Relaxed structures from a DFT study of interstitial C at the Frank partial of interstitial type in Si (Fd-3m)

They can include metastable forms and reference structures, such as a clean host or a free molecule. Learned potentials proposed many of the starting structures, and made any amorphous part.

The defect in the dipole's cell (CSi624), relaxed in r2SCAN:
625
Lattice="20.0514 -20.3168 -0.0005 20.2121 20.3168 -0.0013 0 0 15.3992" pbc="T T T"
Si 25.366 -12.385 0.018
Si 18.652 -9.763 0.022
Si 14.121 -9.155 0.014
Si 20.901 -9.011 0.037
Si 14.134 -6.765 0.049
Si 25.581 6.769 0.029
Si 18.799 9.025 0.034
Si 25.589 9.167 -0.001
Si 21.05 9.769 0.015
Si 14.335 12.413 0.016
Si 25.382 -10.04 0.051
Si 27.667 -9.502 0.089
Si 27.666 -7.114 0.097
Si 20.926 -6.658 0.071
Si 29.929 -6.516 0.101
Si 23.207 -5.966 0.085
Si 16.369 -5.895 0.067
Si 29.953 -4.102 0.124
Si 23.253 -3.589 0.115
Si 16.379 -3.515 0.114
Si 25.546 -2.878 0.133
Si 11.796 -2.811 0.121
Si 18.657 -2.736 0.118
Si 21.047 2.749 0.112
Si 27.933 2.839 0.11
Si 23.333 3.521 0.094
Si 16.453 3.609 0.13
Si 23.341 5.903 0.055
Si 16.497 5.986 0.092
Si 9.779 6.566 0.125
Si 18.777 6.673 0.071
Si 12.043 7.151 0.11
Si 12.039 9.535 0.09
Si 14.323 10.068 0.052
Si 25.576 -0.459 0.216
Si 18.707 -0.364 0.179
Si 20.983 0.377 0.171
Si 14.166 2.898 0.16
Si 9.759 4.168 0.174
Si 14.17 0.476 0.273
Si 11.91 -0.293 0.425
Si 27.861 0.336 0.358
Si 8.298 -1.34 1.48
Si 6.01 -1.138 1.608
Si 33.724 1.174 1.557
Si 31.434 1.409 1.59
Si 33.746 -1.084 1.702
Si 5.948 1.124 1.668
Si 22.083 18.349 1.743
Si 19.73 -19.146 1.765
Si 6.385 -4.77 1.847
Si 8.503 -3.636 1.846
Si 35.85 -1.931 1.756
Si 3.838 1.955 1.756
Si 37.793 1.988 1.761
Si 33.351 4.757 1.829
Si 22.129 16.006 1.84
Si 19.934 19.159 1.762
Si 24.122 -16.062 1.877
Si 17.568 -15.99 1.855
Si 19.764 -15.203 1.867
Si 13.106 -13.225 1.869
Si 26.446 -13.249 1.942
Si 19.762 -12.872 1.907
Si 15.276 -12.231 1.898
Si 21.996 -12.142 1.923
Si 15.28 -9.873 1.931
Si 10.81 -9.565 1.908
Si 17.506 -9.017 1.949
Si 10.855 -7.189 1.899
Si 33.333 -4.698 1.887
Si 35.63 -4.23 1.875
Si 31.208 3.698 1.883
Si 6.366 4.741 1.9
Si 28.844 7.227 1.909
Si 22.2 9.026 1.942
Si 28.888 9.602 1.905
Si 24.43 9.879 1.923
Si 17.701 12.17 1.911
Si 24.434 12.238 1.889
Si 19.94 12.883 1.898
Si 26.615 13.22 1.873
Si 13.251 13.287 1.933
Si 19.935 15.213 1.859
Si 28.744 -10.431 2.017
Si 22.016 -9.806 1.959
Si 24.292 -9.177 1.977
Si 31.001 -7.472 2.014
Si 24.314 -6.812 2.006
Si 17.521 -6.655 1.986
Si 26.594 -6.19 2.026
Si 12.976 -6.027 1.976
Si 19.784 -5.879 1.999
Si 12.964 -3.591 2.037
Si 19.817 -3.515 2.035
Si 22.107 -2.784 2.044
Si 15.224 -2.733 2.046
Si 24.488 2.749 2.03
Si 19.89 3.531 2.033
Si 26.75 3.611 2.026
Si 19.921 5.895 1.997
Si 26.73 6.048 1.97
Si 13.11 6.213 2.038
Si 22.188 6.664 1.978
Si 15.39 6.834 2.014
Si 8.698 7.504 2.034
Si 15.41 9.199 1.979
Si 17.684 9.831 1.953
Si 10.957 10.46 2.014
Si 26.636 -3.782 2.052
Si 28.915 -3.128 2.098
Si 22.147 -0.408 2.089
Si 17.565 0.425 2.11
Si 24.427 0.352 2.12
Si 17.599 2.802 2.056
Si 10.793 3.16 2.133
Si 13.072 3.805 2.075
Si 15.3 -0.338 2.169
Si 28.851 -0.69 2.38
Si 10.87 0.721 2.425
Si 8.82 -0.066 3.341
Si 30.866 0.1 3.399
Si 5.03 -1.929 3.555
Si 32.537 -1.563 3.613
Si 7.144 1.596 3.589
Si 34.656 1.934 3.574
Si 20.737 -18.346 3.703
Si 2.873 -1.16 3.66
Si 36.845 -1.141 3.687
Si 2.827 1.153 3.679
Si 36.807 1.171 3.681
Si 18.929 18.354 3.696
Si 20.834 -16.004 3.788
Si 23.05 -15.265 3.804
Si 16.474 -15.226 3.786
Si 23.082 -12.951 3.845
Si 16.437 -12.905 3.822
Si 18.649 -12.099 3.834
Si 11.963 -10.246 3.822
Si 9.707 -6.542 3.815
Si 5.181 -4.219 3.763
Si 9.725 -4.151 3.796
Si 32.252 -3.855 3.818
Si 7.446 3.881 3.822
Si 29.972 4.178 3.824
Si 34.523 4.225 3.772
Si 29.993 6.564 3.822
Si 32.14 7.701 3.802
Si 27.741 10.251 3.831
Si 21.052 12.109 3.827
Si 27.784 12.614 3.806
Si 23.265 12.914 3.811
Si 16.614 12.967 3.84
Si 23.225 15.238 3.771
Si 16.643 15.28 3.803
Si 18.86 16.012 3.781
Si 25.361 -12.392 3.868
Si 25.376 -10.048 3.9
Si 18.652 -9.758 3.871
Si 27.66 -9.516 3.939
Si 14.119 -9.169 3.859
Si 20.9 -9.009 3.886
Si 27.656 -7.133 3.948
Si 14.134 -6.775 3.894
Si 20.923 -6.658 3.92
Si 23.202 -5.969 3.934
Si 16.368 -5.9 3.914
Si 23.335 5.909 3.91
Si 16.498 5.987 3.942
Si 18.778 6.675 3.919
Si 25.571 6.783 3.893
Si 18.799 9.028 3.882
Si 25.584 9.176 3.857
Si 12.039 9.531 3.935
Si 21.051 9.768 3.865
Si 14.321 10.07 3.899
Si 14.333 12.416 3.861
Si 29.919 -6.548 3.956
Si 29.939 -4.15 3.989
Si 23.245 -3.593 3.967
Si 16.38 -3.519 3.96
Si 25.533 -2.884 3.985
Si 11.795 -2.812 3.972
Si 18.658 -2.738 3.963
Si 18.711 -0.365 4.019
Si 20.99 0.378 4.006
Si 21.043 2.752 3.962
Si 27.904 2.828 3.968
Si 14.166 2.899 4.009
Si 23.324 3.528 3.95
Si 16.454 3.61 3.979
Si 9.758 4.167 4.023
Si 9.779 6.565 3.973
Si 12.043 7.148 3.957
Si 25.528 -0.462 4.087
Si 14.168 0.476 4.12
Si 27.791 0.308 4.232
Si 11.909 -0.293 4.273
Si 8.296 -1.338 5.328
Si 31.389 1.359 5.375
Si 6.008 -1.137 5.457
Si 33.732 -1.1 5.546
Si 5.937 1.125 5.518
Si 33.676 1.162 5.519
Si 19.723 -19.147 5.63
Si 35.839 -1.939 5.612
Si 3.823 1.952 5.607
Si 37.785 1.983 5.626
Si 22.081 18.349 5.597
Si 19.932 19.159 5.621
Si 24.117 -16.066 5.727
Si 17.565 -15.993 5.706
Si 19.76 -15.206 5.717
Si 13.089 -13.214 5.735
Si 15.268 -12.233 5.75
Si 10.86 -7.208 5.745
Si 6.383 -4.77 5.699
Si 33.325 -4.721 5.75
Si 35.622 -4.24 5.724
Si 8.5 -3.634 5.695
Si 31.195 3.655 5.723
Si 6.362 4.737 5.75
Si 33.318 4.777 5.708
Si 24.432 12.241 5.743
Si 19.94 12.884 5.749
Si 26.614 13.22 5.727
Si 19.936 15.215 5.71
Si 22.13 16.006 5.691
Si 26.443 -13.254 5.791
Si 19.757 -12.875 5.756
Si 21.991 -12.147 5.772
Si 15.274 -9.876 5.783
Si 22.01 -9.812 5.808
Si 10.819 -9.592 5.752
Si 24.285 -9.185 5.827
Si 17.502 -9.021 5.799
Si 17.516 -6.659 5.835
Si 12.977 -6.037 5.824
Si 19.777 -5.885 5.847
Si 19.92 5.898 5.849
Si 26.727 6.039 5.824
Si 22.187 6.665 5.834
Si 28.847 7.209 5.759
Si 22.198 9.028 5.796
Si 15.409 9.203 5.829
Si 28.891 9.587 5.753
Si 17.686 9.825 5.807
Si 24.428 9.882 5.781
Si 17.704 12.16 5.769
Si 13.249 13.269 5.789
Si 28.74 -10.442 5.867
Si 31 -7.497 5.863
Si 24.304 -6.822 5.856
Si 26.585 -6.205 5.875
Si 26.619 -3.798 5.901
Si 12.965 -3.598 5.884
Si 19.806 -3.521 5.884
Si 28.898 -3.153 5.946
Si 22.092 -2.791 5.892
Si 15.224 -2.737 5.893
Si 22.11 -0.414 5.941
Si 17.561 0.424 5.95
Si 24.471 2.744 5.886
Si 17.597 2.802 5.905
Si 19.887 3.533 5.885
Si 26.735 3.601 5.887
Si 13.072 3.805 5.925
Si 13.11 6.214 5.887
Si 15.389 6.837 5.863
Si 8.695 7.496 5.883
Si 10.956 10.443 5.863
Si 15.297 -0.34 6.013
Si 24.373 0.346 5.975
Si 10.794 3.16 5.982
Si 28.814 -0.714 6.237
Si 10.874 0.721 6.273
Si 8.824 -0.066 7.188
Si 30.841 0.087 7.219
Si 5.032 -1.926 7.405
Si 7.15 1.597 7.43
Si 32.519 -1.57 7.46
Si 2.876 -1.159 7.511
Si 36.827 -1.14 7.544
Si 2.819 1.154 7.536
Si 36.765 1.172 7.54
Si 34.6 1.926 7.544
Si 20.725 -18.347 7.567
Si 20.828 -16.006 7.64
Si 16.471 -15.23 7.636
Si 5.179 -4.216 7.614
Si 9.727 -4.153 7.639
Si 34.518 4.225 7.629
Si 23.223 15.24 7.623
Si 18.859 16.014 7.631
Si 18.915 18.358 7.551
Si 23.046 -15.269 7.655
Si 23.077 -12.955 7.694
Si 16.433 -12.909 7.671
Si 25.357 -12.399 7.717
Si 18.645 -12.104 7.684
Si 11.962 -10.249 7.684
Si 25.369 -10.057 7.749
Si 18.647 -9.764 7.72
Si 14.118 -9.172 7.713
Si 20.894 -9.017 7.736
Si 14.132 -6.778 7.746
Si 9.708 -6.545 7.656
Si 32.24 -3.862 7.674
Si 7.447 3.882 7.67
Si 29.971 4.157 7.671
Si 29.998 6.548 7.674
Si 32.137 7.698 7.673
Si 18.797 9.028 7.737
Si 25.588 9.167 7.709
Si 21.049 9.769 7.717
Si 27.748 10.238 7.683
Si 21.05 12.111 7.679
Si 14.332 12.416 7.72
Si 27.787 12.605 7.655
Si 23.263 12.918 7.663
Si 16.613 12.967 7.692
Si 16.643 15.28 7.651
Si 27.654 -9.528 7.787
Si 27.647 -7.15 7.795
Si 20.913 -6.667 7.769
Si 29.914 -6.575 7.797
Si 23.19 -5.982 7.783
Si 16.365 -5.903 7.765
Si 29.927 -4.189 7.823
Si 23.226 -3.607 7.814
Si 16.375 -3.522 7.811
Si 25.509 -2.906 7.831
Si 11.798 -2.812 7.819
Si 18.651 -2.741 7.813
Si 20.951 0.377 7.849
Si 21.038 2.75 7.814
Si 27.893 2.811 7.827
Si 23.323 3.525 7.809
Si 16.453 3.609 7.829
Si 23.339 5.906 7.763
Si 16.496 5.986 7.791
Si 9.779 6.564 7.825
Si 18.776 6.675 7.773
Si 25.581 6.771 7.754
Si 12.043 7.147 7.809
Si 12.039 9.529 7.789
Si 14.321 10.069 7.754
Si 25.474 -0.484 7.922
Si 18.687 -0.367 7.866
Si 14.167 2.898 7.859
Si 9.759 4.167 7.873
Si 14.173 0.476 7.97
Si 11.912 -0.293 8.122
Si 27.719 0.28 8.058
Si 8.302 -1.339 9.175
Si 31.334 1.334 9.228
Si 6.014 -1.136 9.305
Si 33.703 -1.099 9.401
Si 5.954 1.125 9.361
Si 3.844 1.955 9.447
Si 22.081 18.352 9.444
Si 19.695 -19.144 9.491
Si 6.386 -4.77 9.545
Si 8.504 -3.636 9.542
Si 35.82 -1.927 9.473
Si 33.624 1.157 9.514
Si 37.745 1.983 9.485
Si 22.126 16.009 9.543
Si 19.932 19.161 9.469
Si 24.121 -16.062 9.575
Si 17.555 -15.994 9.56
Si 19.753 -15.211 9.569
Si 26.445 -13.251 9.642
Si 13.098 -13.235 9.601
Si 19.751 -12.881 9.606
Si 15.269 -12.24 9.603
Si 21.984 -12.156 9.622
Si 15.274 -9.881 9.635
Si 10.811 -9.573 9.599
Si 17.5 -9.025 9.65
Si 10.856 -7.195 9.591
Si 33.329 -4.702 9.606
Si 35.625 -4.231 9.571
Si 31.202 3.638 9.572
Si 6.365 4.74 9.599
Si 33.333 4.745 9.577
Si 28.864 7.189 9.62
Si 22.199 9.027 9.644
Si 28.897 9.574 9.608
Si 24.428 9.881 9.627
Si 17.7 12.17 9.625
Si 24.433 12.24 9.59
Si 19.938 12.886 9.6
Si 26.615 13.221 9.572
Si 13.247 13.283 9.644
Si 19.932 15.217 9.561
Si 28.742 -10.437 9.719
Si 22 -9.824 9.658
Si 24.273 -9.204 9.676
Si 31.001 -7.49 9.716
Si 24.283 -6.848 9.705
Si 17.513 -6.662 9.686
Si 26.558 -6.244 9.722
Si 12.977 -6.03 9.673
Si 19.773 -5.89 9.698
Si 26.574 -3.857 9.743
Si 12.965 -3.593 9.734
Si 19.799 -3.526 9.734
Si 22.083 -2.798 9.743
Si 15.225 -2.735 9.744
Si 24.483 2.734 9.737
Si 19.886 3.53 9.736
Si 19.92 5.895 9.699
Si 26.745 6.016 9.683
Si 13.11 6.213 9.739
Si 22.185 6.664 9.682
Si 15.39 6.834 9.714
Si 8.697 7.5 9.735
Si 15.409 9.199 9.679
Si 17.683 9.831 9.661
Si 10.957 10.448 9.716
Si 28.844 -3.242 9.76
Si 22.065 -0.419 9.776
Si 24.305 0.342 9.788
Si 17.564 0.424 9.809
Si 17.596 2.801 9.757
Si 10.794 3.159 9.832
Si 26.773 3.567 9.777
Si 13.072 3.804 9.776
Si 15.299 -0.338 9.869
Si 28.671 -0.853 9.988
Si 10.875 0.721 10.124
Si 30.684 -0.113 10.912
Si 8.825 -0.068 11.038
Si 5.037 -1.929 11.251
Si 7.151 1.597 11.283
Si 20.762 -18.343 11.392
Si 32.527 -1.512 11.354
Si 2.883 -1.16 11.356
Si 36.847 -1.134 11.388
Si 2.846 1.153 11.37
Si 36.739 1.174 11.413
Si 18.93 18.355 11.4
Si 20.838 -16.002 11.486
Si 16.452 -15.263 11.498
Si 23.054 -15.263 11.503
Si 16.424 -12.931 11.525
Si 23.082 -12.949 11.544
Si 18.637 -12.117 11.535
Si 11.964 -10.215 11.524
Si 9.708 -6.542 11.508
Si 5.183 -4.218 11.461
Si 9.726 -4.151 11.491
Si 32.271 -3.82 11.539
Si 7.448 3.882 11.521
Si 34.496 4.157 11.522
Si 30.041 6.549 11.536
Si 32.146 7.746 11.513
Si 27.744 10.245 11.524
Si 21.052 12.11 11.526
Si 27.786 12.61 11.501
Si 23.265 12.916 11.51
Si 16.609 12.985 11.549
Si 23.227 15.239 11.469
Si 16.631 15.306 11.512
Si 18.857 16.015 11.483
Si 25.362 -12.391 11.568
Si 25.376 -10.047 11.601
Si 18.641 -9.774 11.572
Si 27.661 -9.514 11.641
Si 14.125 -9.154 11.561
Si 20.888 -9.027 11.587
Si 27.657 -7.131 11.648
Si 14.135 -6.766 11.595
Si 20.905 -6.678 11.621
Si 23.179 -5.999 11.634
Si 16.369 -5.896 11.615
Si 34.531 1.828 11.623
Si 30.047 4.149 11.553
Si 23.339 5.903 11.609
Si 16.497 5.985 11.642
Si 18.777 6.673 11.621
Si 25.577 6.774 11.59
Si 18.799 9.025 11.585
Si 25.587 9.169 11.554
Si 12.039 9.533 11.641
Si 21.049 9.769 11.565
Si 14.322 10.068 11.601
Si 14.334 12.414 11.565
Si 29.925 -6.545 11.651
Si 29.952 -4.146 11.668
Si 23.208 -3.632 11.667
Si 16.379 -3.516 11.662
Si 25.483 -2.943 11.674
Si 11.797 -2.811 11.67
Si 18.656 -2.738 11.666
Si 25.342 -0.545 11.716
Si 18.703 -0.365 11.728
Si 20.976 0.376 11.72
Si 21.04 2.749 11.664
Si 27.998 2.711 11.716
Si 14.166 2.898 11.71
Si 23.324 3.521 11.651
Si 16.453 3.608 11.68
Si 9.76 4.168 11.723
Si 9.78 6.566 11.675
Si 12.043 7.149 11.66
Si 27.548 0.185 11.8
Si 14.172 0.476 11.823
Si 11.911 -0.293 11.974
Si 30.065 1.173 12.76
Si 8.299 -1.339 13.027
Si 6.011 -1.137 13.155
Si 33.737 -0.78 13.228
Si 5.95 1.125 13.214
Si 19.769 -19.152 13.316
Si 35.775 -1.854 13.3
C 33.855 1.122 13.275
Si 3.839 1.956 13.3
Si 37.84 1.971 13.301
Si 22.095 18.345 13.292
Si 19.951 19.156 13.314
Si 24.122 -16.062 13.426
Si 17.581 -16.006 13.405
Si 19.769 -15.203 13.416
Si 13.131 -13.083 13.443
Si 10.856 -7.194 13.444
Si 6.386 -4.77 13.395
Si 33.328 -4.72 13.446
Si 35.597 -4.173 13.42
Si 8.503 -3.635 13.393
Si 6.366 4.741 13.45
Si 33.389 4.946 13.419
Si 28.853 7.21 13.444
Si 28.892 9.589 13.447
Si 24.433 12.241 13.439
Si 19.941 12.883 13.447
Si 26.615 13.22 13.421
Si 19.938 15.213 13.407
Si 22.133 16.003 13.39
Si 26.446 -13.25 13.492
Si 19.761 -12.873 13.455
Si 15.31 -12.179 13.455
Si 21.995 -12.142 13.472
Si 15.295 -9.836 13.486
Si 22.016 -9.807 13.508
Si 10.812 -9.572 13.451
Si 24.293 -9.175 13.528
Si 17.517 -9.001 13.501
Si 17.524 -6.644 13.538
Si 12.977 -6.029 13.524
Si 31.338 3.806 13.503
Si 19.921 5.895 13.548
Si 26.743 6.017 13.505
Si 22.186 6.664 13.529
Si 22.199 9.027 13.493
Si 15.41 9.199 13.529
Si 17.685 9.827 13.506
Si 24.428 9.882 13.474
Si 17.703 12.165 13.468
Si 13.25 13.27 13.489
Si 28.743 -10.434 13.569
Si 31 -7.478 13.568
Si 24.315 -6.81 13.555
Si 26.599 -6.18 13.573
Si 19.782 -5.878 13.551
Si 26.641 -3.766 13.594
Si 12.965 -3.592 13.585
Si 19.809 -3.516 13.588
Si 28.933 -3.102 13.606
Si 22.094 -2.792 13.598
Si 15.225 -2.734 13.595
Si 24.491 2.73 13.572
Si 17.598 2.801 13.607
Si 19.888 3.53 13.586
Si 26.765 3.566 13.566
Si 13.072 3.805 13.626
Si 13.11 6.213 13.589
Si 15.389 6.834 13.563
Si 8.698 7.503 13.585
Si 10.956 10.456 13.567
Si 22.116 -0.416 13.653
Si 15.301 -0.338 13.72
Si 24.383 0.333 13.682
Si 17.566 0.424 13.662
Si 32.12 1.657 13.719
Si 10.793 3.16 13.683
Si 28.81 -0.612 13.789
Si 10.873 0.721 13.974
Si 8.823 -0.068 14.89
Si 34.652 1.821 14.914
Si 30.95 0.155 15.044
Si 5.036 -1.929 15.104
Si 32.598 -1.517 15.131
Si 7.148 1.596 15.135
Si 2.882 -1.16 15.209
Si 36.854 -1.144 15.223
Si 2.845 1.153 15.228
Si 36.829 1.164 15.21
Si 18.935 18.346 15.237
Si 20.76 -18.342 15.251
Si 20.84 -16 15.338
Si 16.466 -15.258 15.329
Si 5.182 -4.218 15.311
Si 9.725 -4.15 15.342
Si 32.271 -3.812 15.345
Si 34.526 4.137 15.272
Si 23.227 15.238 15.322
Si 16.633 15.306 15.336
Si 18.861 16.008 15.327
Si 23.056 -15.26 15.354
Si 16.435 -12.925 15.372
Si 23.086 -12.946 15.394
Si 18.647 -12.109 15.385
Si 11.957 -10.214 15.385
Si 9.707 -6.541 15.359
Si 7.447 3.881 15.371
Si 29.986 4.212 15.383
Si 29.992 6.59 15.375
Si 32.132 7.746 15.371
Si 27.745 10.246 15.373
Si 21.052 12.11 15.376
Si 27.786 12.611 15.351
Si 23.266 12.916 15.361
Si 16.61 12.986 15.381
